Relaxed point defects in LaSiAl3C4 (I4/m)

Each is one defect in a periodic cell, named by the atoms that it adds and removes. Nearby atoms may have rearranged, and its site needn't be the most stable one. Unless it was free, the lattice is the bulk crystal's, which may come from another functional.

One Al vacancy (Al35C48La12Si12, net moment 0.7 μB), relaxed in r2SCAN:
107
Lattice="0 11.5819 0 -11.5819 0 0 5.791 -5.791 9.9791" pbc="T T T"
C -3.722 0.925 0.007
C -10.644 3.743 0.003
C -2.018 4.686 -0.001
Al -2.568 6.786 0.013
C -0.906 7.847 0.011
C -7.816 10.673 0.047
La -5.682 0.046 1.602
Al -2.576 1.064 1.647
C -0.896 2.119 1.609
Al -6.859 3.2 1.592
Al -3.14 4.719 1.646
C -10.58 9.463 1.619
C -2.149 10.611 1.603
C -9.194 1.049 1.73
Al -10.494 2.705 1.681
C -4.838 3.614 1.731
C -7.924 4.844 1.716
La -0.003 5.796 1.659
C -3.649 6.754 1.728
Al -8.449 6.89 1.652
C -6.747 7.936 1.696
Al -4.669 8.464 1.653
Al -1.099 8.937 1.681
Al -8.841 10.393 1.722
C -8.238 1.483 2.598
Al -3.178 -0.992 3.331
C -3.736 1.107 3.313
C -7.227 1.963 3.252
Si -4.45 2.754 3.311
Al -0.966 3.2 3.34
C 1.088 3.769 3.343
C -2.071 4.839 3.326
Si -8.972 4.864 3.322
La -5.818 5.822 3.336
C -9.542 6.708 3.316
Si -2.613 6.713 3.332
C -1.085 7.799 3.324
Al 0.978 8.36 3.327
Si -6.703 8.929 3.295
C -4.905 9.598 3.316
La 0.138 0.039 3.435
C -4.872 3.6 4.883
C -7.922 4.836 4.914
C -3.656 6.75 4.937
C -6.761 7.955 4.912
Al -1.103 -2.656 4.983
C 0.969 -2.169 5.035
C -2.151 -0.967 5.048
La -5.812 0.029 5.028
Al -2.626 1.08 5.008
Al 1.132 2.625 5
Al -6.945 3.122 4.96
Al -3.152 4.705 5.003
La 0.009 5.779 4.979
Al -8.454 6.904 4.98
Al -4.688 8.46 4.988
Al 2.572 -1.028 5.068
C -0.957 2.142 5.053
C 2.014 0.863 5.18
C -0.912 -3.75 6.647
Si 0.94 -3.188 6.647
C -4.716 -2.015 6.646
C 3.778 -0.918 6.631
C -3.773 0.914 6.636
C -6.892 2.024 6.621
Al -4.821 2.575 6.649
Si -0.919 3.18 6.648
Al 2.602 4.806 6.643
Al -6.762 -2.582 6.653
Si -3.19 -0.935 6.653
La -0.042 0.011 6.702
Si 3.146 0.931 6.662
C 0.937 3.751 6.652
C -2.029 4.699 6.657
La -5.8 5.803 6.673
Al -2.568 6.77 6.658
C 2.032 6.866 6.652
C 0.973 -2.14 8.243
Al 3.159 -4.687 8.309
Al -4.672 -3.137 8.317
Al -1.084 -2.636 8.3
Al 2.656 -1.095 8.312
C -2.158 -0.958 8.257
La -5.791 -0.008 8.323
C 2.16 0.959 8.3
Al -2.666 1.11 8.311
C -0.958 2.15 8.26
Al 1.123 2.655 8.311
Al 4.69 3.133 8.309
Al -3.133 4.674 8.325
La 0.052 5.789 8.266
C -3.623 -4.835 8.404
C -6.723 -3.66 8.369
C -4.829 3.645 8.367
C 3.669 4.838 8.376
Si -2.506 -4.866 9.907
Al 1.025 -3.202 9.942
C -1.031 -3.757 9.962
Si 4.882 -2.624 9.976
Al -3.205 -0.974 9.972
La 0.005 0.059 9.964
C -3.774 1.083 9.976
Si -4.851 2.61 9.975
Al -0.954 3.224 9.962
C 1.088 3.788 9.976
Si 2.629 4.856 9.967
La -5.794 5.757 9.965
